Relaxed structures from a DFT study of Zr on Si's site paired with one Si vacancy in ZrSi (Cmcm)

They can include metastable forms and reference structures, such as a clean host or a free molecule. Learned potentials proposed many of the starting structures, and made any amorphous part.

A periodic cell (Si46Zr49), relaxed in r2SCAN:
95
Lattice="-7.5379 9.9448 0 7.5379 9.9448 0 7.5379 0 -11.2805" pbc="T T T"
Si 5.652 10.693 -10.472
Si 3.783 5.763 -10.357
Si 7.522 5.763 -10.357
Zr 3.787 8.534 -10.395
Zr 7.519 8.534 -10.395
Zr 5.653 3.527 -10.345
Zr 9.404 3.533 -10.337
Zr 11.314 8.503 -10.329
Si 1.831 10.709 -10.311
Si 9.474 10.709 -10.311
Si 13.191 10.718 -10.326
Zr 5.653 13.486 -10.334
Zr 9.439 13.478 -10.338
Si 3.765 15.704 -10.332
Si 7.541 15.703 -10.332
Zr 7.53 18.447 -10.329
Si 3.781 4.208 -8.465
Si 7.524 4.208 -8.465
Zr 1.897 6.419 -8.465
Zr 5.653 6.435 -8.477
Zr 9.409 6.419 -8.465
Si 1.898 9.162 -8.466
Si 5.653 9.199 -8.522
Si 9.408 9.163 -8.466
Zr 3.77 11.389 -8.478
Zr 7.536 11.389 -8.478
Si 3.761 14.146 -8.46
Si 7.545 14.146 -8.46
Zr 5.653 16.367 -8.453
Zr -0.02 11.388 -8.436
Zr 11.325 11.388 -8.436
Si 5.653 19.12 -8.438
Zr 1.897 3.524 -6.581
Zr 5.653 3.508 -6.568
Si 3.781 5.735 -6.58
Si 7.525 5.735 -6.58
Zr -0.001 8.499 -6.568
Zr 3.788 8.499 -6.61
Zr 7.518 8.499 -6.609
Si 1.87 10.725 -6.579
Si 5.653 10.713 -6.607
Si 9.436 10.725 -6.579
Zr 1.871 13.469 -6.581
Zr 5.653 13.466 -6.593
Si 3.761 15.686 -6.585
Si 7.545 15.686 -6.585
Zr 3.769 18.443 -6.568
Si -1.885 10.688 -6.524
Si 0.003 4.184 -4.713
Si 3.782 4.18 -4.688
Zr 1.901 6.41 -4.708
Zr 5.653 6.416 -4.7
Si 1.936 9.178 -4.734
Si 5.653 9.169 -4.719
Si 9.369 9.178 -4.734
Zr 3.776 11.385 -4.716
Zr 7.529 11.385 -4.716
Si -0.015 14.125 -4.688
Si 3.765 14.128 -4.713
Zr 5.653 16.346 -4.712
Zr 1.867 16.354 -4.708
Zr 3.787 1.409 -4.649
Si -1.885 9.195 -4.572
Zr -0.019 11.354 -4.65
Zr -3.942 8.382 -2.911
Zr 0.171 8.382 -2.911
Si 1.872 0.762 -2.826
Zr 1.882 3.526 -2.821
Si -0.002 5.695 -2.834
Si 3.775 5.743 -2.824
Zr 3.786 8.502 -2.823
Zr 7.52 8.502 -2.823
Si 1.896 10.707 -2.826
Si 5.653 10.707 -2.832
Zr -1.885 13.452 -2.787
Zr 1.886 13.471 -2.821
Zr 5.653 13.458 -2.828
Si 3.77 15.639 -2.834
Si -0.007 15.687 -2.824
Zr -1.886 9.946 -1.883
Zr -1.885 6.436 -0.979
Zr -0.018 1.441 -0.942
Si -0.007 4.2 -0.941
Si 3.769 4.247 -0.931
Zr 1.886 6.416 -0.943
Si -5.666 9.181 -0.939
Si 1.896 9.181 -0.939
Si 5.653 9.181 -0.932
Zr 3.786 11.386 -0.942
Zr -3.943 11.505 -0.854
Zr 0.171 11.505 -0.855
Si 3.775 14.145 -0.941
Si -0.002 14.192 -0.931
Zr -1.885 16.374 -0.937
Zr 1.882 16.361 -0.943

A periodic cell (Si46Zr49), relaxed in r2SCAN:
95
Lattice="-7.5379 9.9448 0 7.5379 9.9448 0 7.5379 0 -11.2805" pbc="T T T"
Si 13.192 10.712 -10.363
Zr 5.639 13.469 -10.353
Si 7.536 15.698 -10.35
Zr 7.536 18.437 -10.351
Zr 5.654 3.517 -10.346
Zr 9.415 3.515 -10.321
Si 3.776 5.735 -10.346
Si 7.546 5.741 -10.343
Zr 3.77 8.485 -10.324
Zr 7.541 8.484 -10.322
Zr 11.306 8.489 -10.349
Si 1.86 10.703 -10.311
Si 5.652 10.698 -10.324
Si 9.449 10.701 -10.313
Zr 9.42 13.465 -10.342
Si 3.766 15.695 -10.341
Si 3.771 4.189 -8.47
Si 7.525 4.194 -8.454
Zr 1.884 6.399 -8.471
Zr 5.654 6.405 -8.465
Zr 9.422 6.399 -8.455
Si 1.884 9.152 -8.465
Si 9.422 9.152 -8.462
Zr -0.007 11.376 -8.472
Zr 7.531 11.376 -8.454
Zr 11.312 11.379 -8.477
Si 3.771 14.134 -8.456
Si 7.525 14.139 -8.472
Zr 5.654 16.35 -8.461
Si 5.652 19.111 -8.481
Si 5.652 9.166 -8.445
Zr 3.774 11.38 -8.45
Zr 1.877 3.515 -6.606
Zr 5.638 3.524 -6.573
Si 3.766 5.75 -6.585
Si 7.536 5.753 -6.576
Zr 0.003 8.484 -6.604
Zr 3.768 8.489 -6.577
Zr 7.536 8.492 -6.576
Si -1.886 10.698 -6.602
Si 1.911 10.701 -6.614
Si 5.654 10.712 -6.563
Si 9.397 10.703 -6.615
Zr 1.882 13.465 -6.585
Zr 5.654 13.462 -6.58
Si 3.776 15.68 -6.58
Si 7.547 15.686 -6.584
Zr 3.77 18.429 -6.602
Zr 3.694 1.457 -4.836
Zr 0.079 11.399 -4.84
Si 0.004 4.189 -4.706
Si 3.704 4.297 -4.693
Zr 1.871 6.42 -4.733
Zr 5.667 6.418 -4.719
Si -1.884 9.18 -4.72
Si 1.877 9.175 -4.712
Si 5.648 9.167 -4.695
Si 9.437 9.176 -4.711
Zr 3.758 11.374 -4.687
Zr 7.551 11.38 -4.693
Si 3.767 14.13 -4.696
Si -0.002 14.173 -4.701
Zr 5.664 16.339 -4.707
Zr 1.897 16.363 -4.708
Si 1.951 0.766 -2.823
Zr 1.892 3.518 -2.823
Si 0.047 5.732 -2.823
Zr -3.744 8.488 -2.823
Zr -0.012 8.484 -2.823
Zr 3.752 8.518 -2.823
Zr 7.55 8.52 -2.823
Si 1.82 10.703 -2.823
Si 5.654 10.709 -2.823
Zr -1.867 11.018 -2.823
Zr 1.862 13.477 -2.823
Zr 5.666 13.458 -2.823
Zr -1.994 13.81 -2.823
Si 0.015 15.741 -2.823
Si 3.784 15.678 -2.823
Zr 0.013 1.435 -0.953
Si 3.704 4.297 -0.953
Si 5.648 9.167 -0.951
Zr 3.758 11.374 -0.959
Si 3.767 14.13 -0.95
Si 0.004 4.189 -0.94
Zr -1.874 6.395 -0.939
Zr 1.871 6.42 -0.913
Si -5.639 9.176 -0.935
Si -1.884 9.18 -0.926
Si 1.876 9.175 -0.934
Si -0.002 14.173 -0.945
Zr -1.871 16.363 -0.927
Zr 1.897 16.363 -0.938
Zr -3.844 11.402 -0.81
Zr 0.079 11.399 -0.806

A periodic cell (Si46Zr49), relaxed in r2SCAN:
95
Lattice="-7.5379 9.9448 0 7.5379 9.9448 0 7.5379 0 -11.2805" pbc="T T T"
Zr 11.303 8.499 -10.356
Si 13.193 10.722 -10.362
Zr 5.654 3.524 -10.35
Zr 9.42 3.527 -10.324
Si 3.777 5.73 -10.332
Si 7.528 5.733 -10.332
Zr 3.765 8.487 -10.319
Zr 7.526 8.492 -10.331
Si 1.851 10.706 -10.297
Si 5.647 10.703 -10.325
Si 9.429 10.714 -10.333
Zr 5.654 13.479 -10.346
Zr 9.43 13.472 -10.341
Si 3.765 15.698 -10.337
Si 7.551 15.691 -10.335
Zr 7.541 18.442 -10.348
Si 7.523 4.182 -8.451
Zr 9.421 6.404 -8.465
Si 1.887 9.153 -8.454
Si 9.412 9.154 -8.48
Zr -0.008 11.384 -8.466
Zr 7.523 11.381 -8.466
Zr 11.305 11.379 -8.482
Si 3.779 14.133 -8.459
Si 7.546 14.124 -8.458
Zr 5.657 16.354 -8.471
Si 5.654 19.113 -8.486
Si 3.78 4.188 -8.437
Zr 1.905 6.401 -8.445
Zr 5.64 6.406 -8.438
Si 5.646 9.168 -8.443
Zr 3.771 11.383 -8.444
Zr 1.878 3.505 -6.611
Zr 5.664 3.514 -6.582
Si 7.544 5.745 -6.587
Zr 0.003 8.482 -6.601
Zr 3.767 8.471 -6.573
Zr 7.531 8.491 -6.58
Si -1.887 10.694 -6.612
Si 1.906 10.703 -6.602
Si 5.651 10.714 -6.565
Si 9.375 10.687 -6.642
Zr 1.887 13.467 -6.585
Zr 5.664 13.466 -6.573
Si 3.775 15.679 -6.59
Si 7.537 15.671 -6.589
Zr 3.758 18.432 -6.617
Si 3.776 5.624 -6.487
Zr 3.668 1.431 -4.887
Zr 0.057 11.391 -4.813
Si 0.06 4.188 -4.698
Zr 1.866 6.426 -4.705
Zr 5.675 6.44 -4.681
Si -1.895 9.175 -4.741
Si 1.877 9.17 -4.707
Si 5.646 9.172 -4.693
Si 9.43 9.183 -4.721
Zr 3.761 11.389 -4.691
Zr 7.56 11.376 -4.693
Si 3.773 14.138 -4.701
Si -0.012 14.177 -4.712
Zr 5.662 16.344 -4.717
Zr 1.899 16.37 -4.716
Si 3.731 5.727 -2.873
Zr -1.994 10.996 -2.852
Si 1.965 0.772 -2.828
Zr 1.902 3.54 -2.799
Si -0.011 5.734 -2.818
Zr -3.754 8.488 -2.834
Zr -0.029 8.493 -2.831
Zr 3.755 8.51 -2.815
Zr 7.558 8.524 -2.824
Si 1.832 10.713 -2.827
Si 5.657 10.723 -2.825
Zr 1.877 13.492 -2.828
Zr 5.667 13.47 -2.829
Zr -1.892 13.724 -2.839
Si 0.052 15.734 -2.816
Si 3.784 15.682 -2.825
Zr 0.02 1.443 -0.954
Si 5.655 9.18 -0.951
Zr 3.758 11.388 -0.956
Si 0.015 4.187 -0.946
Si 3.756 4.245 -0.946
Zr -1.885 6.404 -0.928
Zr 1.873 6.428 -0.933
Si -5.64 9.187 -0.932
Si -1.893 9.189 -0.929
Si 1.864 9.18 -0.942
Zr 0.045 11.404 -0.856
Si 3.773 14.137 -0.95
Si 0.015 14.176 -0.94
Zr -1.883 16.378 -0.942
Zr 1.906 16.371 -0.929
Zr -3.864 11.412 -0.786

A periodic cell (Si46Zr49), relaxed in r2SCAN:
95
Lattice="-7.5379 9.9448 0 7.5379 9.9448 0 7.5379 0 -11.2805" pbc="T T T"
Zr 11.305 8.489 -10.352
Si 13.189 10.714 -10.361
Zr 5.656 13.466 -10.35
Si 3.764 15.692 -10.353
Zr 7.542 18.434 -10.352
Zr 5.644 3.517 -10.349
Zr 9.417 3.516 -10.332
Si 3.776 5.726 -10.347
Si 7.527 5.736 -10.336
Zr 3.768 8.478 -10.319
Zr 7.54 8.48 -10.317
Si 1.857 10.701 -10.314
Si 5.656 10.694 -10.322
Si 9.447 10.704 -10.314
Zr 9.44 13.462 -10.339
Si 7.555 15.698 -10.348
Si 3.777 4.189 -8.454
Si 7.532 4.19 -8.457
Zr 1.888 6.397 -8.458
Zr 9.426 6.397 -8.467
Si 1.886 9.153 -8.462
Si 9.424 9.153 -8.464
Zr -0.004 11.375 -8.474
Zr 3.773 11.379 -8.452
Zr 7.533 11.375 -8.451
Zr 11.311 11.379 -8.473
Si 3.777 14.134 -8.471
Si 7.532 14.134 -8.469
Zr 5.653 16.347 -8.481
Si 5.654 19.109 -8.487
Zr 5.653 6.402 -8.445
Si 5.654 9.164 -8.439
Zr 1.879 3.517 -6.593
Zr 5.656 3.522 -6.576
Si 3.764 5.747 -6.573
Si 7.555 5.753 -6.577
Zr 0.002 8.48 -6.609
Zr 3.767 8.489 -6.574
Zr 7.542 8.489 -6.573
Si -1.882 10.694 -6.603
Si 1.909 10.704 -6.612
Si 5.651 10.714 -6.565
Si 9.395 10.701 -6.612
Zr 1.902 13.462 -6.587
Zr 5.644 13.462 -6.576
Si 3.776 15.671 -6.579
Si 7.527 15.681 -6.589
Zr 3.768 18.423 -6.606
Zr 3.691 1.446 -4.836
Zr 0.073 11.391 -4.823
Si 0.001 4.192 -4.706
Si 3.752 4.221 -4.705
Zr 1.859 6.415 -4.706
Zr 5.663 6.418 -4.687
Si -1.882 9.159 -4.741
Si 1.871 9.174 -4.71
Si 5.653 9.174 -4.692
Si 9.442 9.174 -4.71
Zr 3.758 11.394 -4.697
Zr 7.545 11.381 -4.689
Si 0.025 14.171 -4.715
Zr 5.662 16.335 -4.742
Zr 1.902 16.365 -4.728
Si 3.768 14.232 -4.628
Si 1.944 0.761 -2.822
Zr 1.883 3.535 -2.822
Si -0.066 5.731 -2.822
Si 3.724 5.779 -2.822
Zr -3.733 8.512 -2.822
Zr -0.033 8.483 -2.822
Zr 3.752 8.508 -2.822
Zr 7.561 8.516 -2.822
Si 1.835 10.71 -2.822
Si 5.644 10.723 -2.822
Zr -1.914 10.951 -2.822
Zr 1.867 13.47 -2.822
Zr 5.663 13.453 -2.822
Zr -1.866 13.691 -2.822
Si 0.098 15.728 -2.822
Zr 0.007 1.436 -0.956
Si 5.653 9.174 -0.953
Si 3.768 14.232 -1.017
Zr -1.875 16.363 -0.958
Si 0.001 4.192 -0.939
Si 3.752 4.221 -0.94
Zr -1.876 6.39 -0.903
Zr 1.859 6.415 -0.939
Si -5.634 9.174 -0.935
Si -1.882 9.159 -0.904
Si 1.871 9.174 -0.935
Zr 3.757 11.394 -0.948
Si 0.025 14.171 -0.93
Zr 1.902 16.364 -0.917
Zr -3.847 11.39 -0.809
Zr 0.073 11.391 -0.822

A periodic cell (Si46Zr49), relaxed in r2SCAN:
95
Lattice="-7.5379 9.9448 0 7.5379 9.9448 0 7.5379 0 -11.2805" pbc="T T T"
Si 13.19 10.709 -10.357
Zr 5.652 13.513 -10.354
Zr 5.653 3.502 -10.343
Zr 9.432 3.514 -10.335
Si 3.782 5.723 -10.333
Si 7.523 5.722 -10.333
Zr 3.746 8.452 -10.312
Zr 7.559 8.452 -10.311
Zr 11.298 8.495 -10.349
Si 1.908 10.695 -10.311
Si 9.398 10.695 -10.31
Zr 9.411 13.459 -10.335
Si 3.76 15.691 -10.343
Si 7.545 15.691 -10.343
Zr 7.545 18.44 -10.349
Si 3.774 4.185 -8.459
Si 7.531 4.185 -8.459
Zr 1.89 6.407 -8.466
Zr 9.415 6.407 -8.465
Si 1.883 9.157 -8.455
Si 9.422 9.157 -8.455
Si 5.653 9.252 -8.533
Zr 0.005 11.372 -8.478
Zr 3.78 11.38 -8.452
Zr 7.526 11.38 -8.452
Zr 11.3 11.372 -8.478
Si 3.78 14.135 -8.468
Si 7.526 14.135 -8.468
Zr 5.653 16.359 -8.476
Si 5.653 19.111 -8.485
Zr 5.652 6.418 -8.447
Zr 1.875 3.512 -6.595
Zr 5.653 3.515 -6.577
Si 3.765 5.744 -6.583
Si 7.54 5.744 -6.583
Zr 0 8.484 -6.606
Zr 3.78 8.493 -6.583
Zr 7.525 8.493 -6.583
Si -1.885 10.693 -6.607
Si 1.92 10.711 -6.617
Si 5.653 10.701 -6.589
Si 9.386 10.711 -6.616
Zr 1.892 13.457 -6.595
Zr 5.652 13.451 -6.582
Si 3.772 15.672 -6.595
Si 7.533 15.672 -6.595
Zr 3.767 18.428 -6.605
Zr 3.7 1.448 -4.823
Zr 0.068 11.392 -4.824
Si -0.002 4.186 -4.7
Si 3.748 4.227 -4.708
Zr 1.863 6.42 -4.714
Zr 5.652 6.429 -4.694
Si -1.885 9.158 -4.74
Si 1.866 9.176 -4.709
Si 5.652 9.175 -4.692
Si 9.44 9.176 -4.709
Zr 3.76 11.371 -4.688
Zr 7.545 11.371 -4.688
Si 3.769 14.131 -4.7
Si 0.019 14.172 -4.708
Zr 5.653 16.337 -4.719
Zr 1.904 16.365 -4.714
Si 1.96 0.769 -2.811
Zr 1.892 3.534 -2.823
Si -0.018 5.728 -2.82
Si 3.72 5.786 -2.819
Zr -3.731 8.481 -2.808
Zr -0.04 8.48 -2.808
Zr 3.748 8.521 -2.822
Zr 7.557 8.521 -2.822
Si 1.807 10.714 -2.811
Si 5.652 10.715 -2.813
Zr -1.884 10.931 -2.805
Zr 5.652 13.449 -2.818
Zr 1.874 13.479 -2.823
Zr -1.886 13.689 -2.821
Si 0.047 15.73 -2.819
Si 3.785 15.673 -2.82
Zr 0.025 1.429 -0.944
Si 0.001 4.186 -0.94
Si 3.749 4.228 -0.941
Zr -1.885 6.403 -0.928
Zr 1.859 6.422 -0.929
Si -5.636 9.174 -0.934
Si 1.865 9.174 -0.933
Si 5.652 9.171 -0.947
Zr 3.742 11.373 -0.944
Si 3.766 14.131 -0.94
Si 0.018 14.173 -0.941
Zr -1.886 16.372 -0.948
Zr 1.908 16.366 -0.929
Si -1.885 9.249 -0.797
Zr -3.804 11.39 -0.816
Zr 0.034 11.39 -0.814

A periodic cell (Si46Zr49), relaxed in r2SCAN:
95
Lattice="-7.5379 9.9448 0 7.5379 9.9448 0 7.5379 0 -11.2805" pbc="T T T"
Si 13.192 10.712 -10.358
Zr 7.542 18.45 -10.367
Zr 5.647 3.521 -10.342
Zr 9.413 3.523 -10.339
Si 3.769 5.736 -10.334
Si 7.527 5.734 -10.33
Zr 3.774 8.494 -10.335
Zr 7.542 8.494 -10.3
Zr 11.305 8.5 -10.338
Si 1.882 10.715 -10.345
Si 5.653 10.694 -10.316
Si 9.46 10.703 -10.285
Zr 5.647 13.474 -10.348
Zr 9.424 13.464 -10.325
Si 3.76 15.697 -10.342
Si 7.539 15.698 -10.346
Si 3.775 4.193 -8.451
Si 7.528 4.193 -8.457
Zr 1.878 6.416 -8.464
Zr 9.417 6.412 -8.459
Si 1.889 9.168 -8.48
Zr 0.013 11.379 -8.482
Zr 3.769 11.387 -8.464
Zr 11.322 11.381 -8.46
Si 3.771 14.141 -8.469
Si 7.525 14.137 -8.465
Zr 5.653 16.362 -8.473
Si 5.666 19.107 -8.479
Zr 5.645 6.416 -8.448
Si 5.636 9.163 -8.431
Si 9.424 9.157 -8.442
Zr 7.535 11.378 -8.439
Zr 1.874 3.523 -6.587
Zr 5.654 3.521 -6.572
Si 7.538 5.749 -6.577
Si 3.752 5.75 -6.581
Zr 0.012 8.484 -6.644
Zr 3.747 8.501 -6.587
Zr 7.528 8.504 -6.563
Si 1.93 10.63 -6.588
Si -1.873 10.694 -6.6
Si 5.643 10.716 -6.568
Si 9.413 10.716 -6.59
Zr 1.885 13.46 -6.603
Zr 5.641 13.461 -6.579
Si 3.77 15.68 -6.588
Si 7.533 15.675 -6.594
Zr 3.778 18.438 -6.598
Zr 0.132 11.396 -4.88
Zr 3.732 1.443 -4.782
Si -0.009 4.191 -4.704
Si 3.737 4.23 -4.709
Zr 1.854 6.404 -4.713
Zr 5.635 6.426 -4.694
Si -1.826 9.141 -4.745
Si 5.594 9.174 -4.694
Si 9.438 9.176 -4.706
Zr 3.751 11.39 -4.689
Zr 7.532 11.38 -4.691
Si 3.751 14.134 -4.701
Si 0.018 14.166 -4.707
Zr 5.661 16.334 -4.719
Zr 1.897 16.376 -4.709
Si 1.813 10.648 -2.859
Si 1.929 0.771 -2.828
Zr 1.876 3.543 -2.826
Si -0.017 5.725 -2.82
Si 3.71 5.792 -2.822
Zr -3.733 8.498 -2.832
Zr -0.015 8.471 -2.796
Zr 3.735 8.528 -2.809
Zr 7.536 8.523 -2.832
Si 5.64 10.717 -2.818
Zr -1.704 10.943 -2.846
Zr 1.864 13.468 -2.815
Zr 5.639 13.457 -2.825
Zr -1.912 13.682 -2.826
Si 0.035 15.725 -2.825
Si 3.779 15.684 -2.825
Zr 0.004 1.435 -0.956
Si -5.635 9.174 -0.953
Si 5.633 9.167 -0.959
Zr -1.896 16.377 -0.951
Si -0.011 4.192 -0.944
Si 3.74 4.23 -0.939
Zr -1.887 6.4 -0.927
Zr 1.858 6.429 -0.929
Si -1.867 9.164 -0.915
Si 1.87 9.186 -0.931
Zr -3.798 11.389 -0.877
Zr 3.747 11.384 -0.945
Si 3.759 14.139 -0.943
Si 0.01 14.178 -0.936
Zr 1.898 16.374 -0.937
Zr 0.101 11.409 -0.762

A periodic cell (Si46Zr49), relaxed in r2SCAN:
95
Lattice="-7.5379 9.9448 0 7.5379 9.9448 0 7.5379 0 -11.2805" pbc="T T T"
Zr 4.829 11.076 -10.76
Si 9.373 10.716 -10.357
Si 13.202 10.708 -10.352
Si 3.768 15.685 -10.361
Zr 5.666 3.501 -10.348
Zr 9.47 3.5 -10.321
Si 3.777 5.689 -10.341
Si 7.543 5.724 -10.348
Zr 3.713 8.395 -10.336
Zr 7.511 8.483 -10.348
Zr 11.302 8.502 -10.347
Si 1.993 10.717 -10.343
Zr 9.43 13.476 -10.331
Zr 5.75 13.635 -10.311
Si 7.579 15.734 -10.333
Zr 7.547 18.458 -10.336
Si 5.576 9.305 -8.58
Si 3.78 4.193 -8.457
Si 7.551 4.193 -8.476
Zr 5.644 6.433 -8.466
Zr 9.419 6.416 -8.473
Si 9.395 9.167 -8.489
Zr 0.001 11.378 -8.467
Zr 7.447 11.409 -8.534
Zr 11.285 11.382 -8.496
Zr 5.66 16.379 -8.46
Si 5.646 19.121 -8.463
Zr 1.895 6.426 -8.442
Si 1.847 9.19 -8.415
Si 3.791 14.163 -8.447
Si 7.569 14.171 -8.431
Zr 3.66 11.415 -8.248
Si 9.328 10.719 -6.674
Zr 1.886 3.531 -6.585
Zr 5.668 3.537 -6.601
Si 3.77 5.758 -6.578
Si 7.535 5.759 -6.599
Zr 3.752 8.512 -6.571
Zr 7.485 8.509 -6.631
Si -1.891 10.72 -6.601
Si 5.647 10.721 -6.566
Zr 1.884 13.477 -6.578
Zr 5.669 13.482 -6.562
Si 3.77 15.703 -6.586
Si 7.536 15.703 -6.564
Zr 3.75 18.457 -6.594
Zr -0.052 8.509 -6.534
Si 1.791 10.719 -6.492
Zr 3.658 1.468 -4.92
Si 0.015 4.192 -4.687
Si 3.791 4.217 -4.715
Zr 1.883 6.415 -4.691
Zr 5.66 6.434 -4.703
Si 1.858 9.166 -4.676
Si 5.646 9.176 -4.702
Si 9.385 9.19 -4.75
Zr 3.748 11.382 -4.669
Zr 7.539 11.377 -4.698
Si 3.779 14.137 -4.707
Si 0.03 14.172 -4.731
Zr 1.895 16.371 -4.722
Zr 5.644 16.375 -4.698
Si -1.961 9.3 -4.588
Zr -0.09 11.408 -4.632
Si 1.998 0.771 -2.82
Zr 1.934 3.499 -2.841
Si 0.006 5.724 -2.815
Si 3.769 5.74 -2.802
Zr -3.823 8.395 -2.828
Zr -0.026 8.482 -2.817
Zr 3.765 8.502 -2.818
Zr 7.547 8.514 -2.828
Si 1.836 10.716 -2.807
Si 5.665 10.708 -2.813
Zr 5.666 13.446 -2.817
Zr 1.892 13.476 -2.833
Zr -1.787 13.635 -2.849
Si 3.777 15.632 -2.823
Si 0.042 15.735 -2.83
Zr -2.689 11.066 -2.425
Zr 0.015 1.423 -0.942
Si 0.043 4.15 -0.942
Zr -1.881 6.327 -0.942
Zr 1.895 6.39 -0.941
Si -1.856 9.04 -0.942
Si 1.866 9.15 -0.942
Si -5.648 9.167 -0.942
Si 5.66 9.162 -0.942
Zr 0.009 11.385 -0.943
Zr 3.76 11.361 -0.942
Si -3.708 14.01 -0.94
Si 3.771 14.097 -0.942
Si 0.066 14.186 -0.941
Zr -1.874 16.364 -0.942
Zr 1.909 16.361 -0.941

A periodic cell (Si46Zr49), relaxed in r2SCAN:
95
Lattice="-7.5379 9.9448 0 7.5379 9.9448 0 7.5379 0 -11.2805" pbc="T T T"
Si 5.641 10.69 -10.495
Zr 3.742 8.519 -10.408
Zr 7.543 8.523 -10.4
Zr 5.644 3.526 -10.325
Zr 9.406 3.525 -10.319
Si 3.723 5.742 -10.326
Si 7.579 5.749 -10.297
Zr 11.328 8.486 -10.303
Si 1.796 10.71 -10.296
Si 9.488 10.711 -10.301
Si 13.176 10.707 -10.301
Zr 5.644 13.473 -10.345
Zr 9.436 13.472 -10.333
Si 3.768 15.691 -10.332
Si 7.526 15.7 -10.327
Zr 7.491 18.432 -10.297
Si 5.64 9.182 -8.565
Zr 1.887 6.413 -8.451
Zr 5.645 6.416 -8.465
Zr 9.422 6.413 -8.454
Si 1.884 9.154 -8.462
Si 9.406 9.155 -8.465
Zr 3.763 11.387 -8.5
Zr 7.524 11.381 -8.503
Si 3.762 14.14 -8.459
Si 7.534 14.135 -8.464
Zr 5.644 16.353 -8.453
Si 3.771 4.193 -8.446
Si 7.527 4.19 -8.441
Zr -0.03 11.38 -8.419
Zr 11.317 11.386 -8.42
Si 5.64 19.11 -8.401
Zr 1.886 3.522 -6.583
Zr 5.646 3.507 -6.558
Si 3.778 5.729 -6.572
Si 7.515 5.737 -6.578
Zr 3.804 8.487 -6.644
Zr 7.476 8.49 -6.648
Si 1.882 10.739 -6.593
Si 5.639 10.71 -6.642
Si 9.403 10.737 -6.596
Zr 1.88 13.472 -6.568
Zr 5.641 13.476 -6.588
Si 3.732 15.687 -6.577
Si 7.566 15.69 -6.605
Zr 0.004 8.503 -6.544
Si -1.896 10.696 -6.511
Zr 3.744 18.446 -6.538
Si 2.019 9.204 -4.785
Si 9.26 9.207 -4.796
Zr 5.675 16.269 -4.814
Zr 1.808 16.366 -4.752
Si 0.016 4.2 -4.71
Si 3.773 4.166 -4.684
Zr 1.909 6.406 -4.708
Zr 5.65 6.408 -4.696
Si 5.637 9.187 -4.74
Zr 3.798 11.426 -4.741
Zr 7.48 11.411 -4.739
Si -0.022 14.123 -4.687
Zr 3.747 1.381 -4.629
Zr -0.003 11.338 -4.632
Si 3.761 14.241 -4.635
Si -1.897 9.201 -4.546
Zr -4.224 8.476 -2.902
Zr 0.383 8.466 -2.906
Si 1.761 0.79 -2.837
Zr 1.861 3.532 -2.821
Si -0.034 5.742 -2.819
Si 3.773 5.737 -2.822
Zr 3.815 8.499 -2.827
Zr 7.466 8.509 -2.828
Si 1.975 10.748 -2.839
Si 5.633 10.723 -2.835
Zr -1.882 13.454 -2.79
Zr 1.893 13.505 -2.819
Zr 5.668 13.469 -2.813
Si 0.027 15.695 -2.82
Si -1.947 7.706 -2.709
Zr -1.894 10.113 -1.919
Si 3.76 14.225 -0.988
Zr -0.063 1.457 -0.924
Si 0.021 4.196 -0.92
Si 3.759 4.227 -0.933
Zr 1.898 6.411 -0.935
Si -5.773 9.204 -0.891
Si 1.973 9.2 -0.901
Si 5.638 9.19 -0.918
Zr 3.803 11.411 -0.922
Zr -4.031 11.479 -0.884
Zr 0.236 11.5 -0.886
Si -0.01 14.189 -0.928
Zr -1.89 16.364 -0.938
Zr 1.828 16.372 -0.894
Zr -1.863 6.247 -0.764
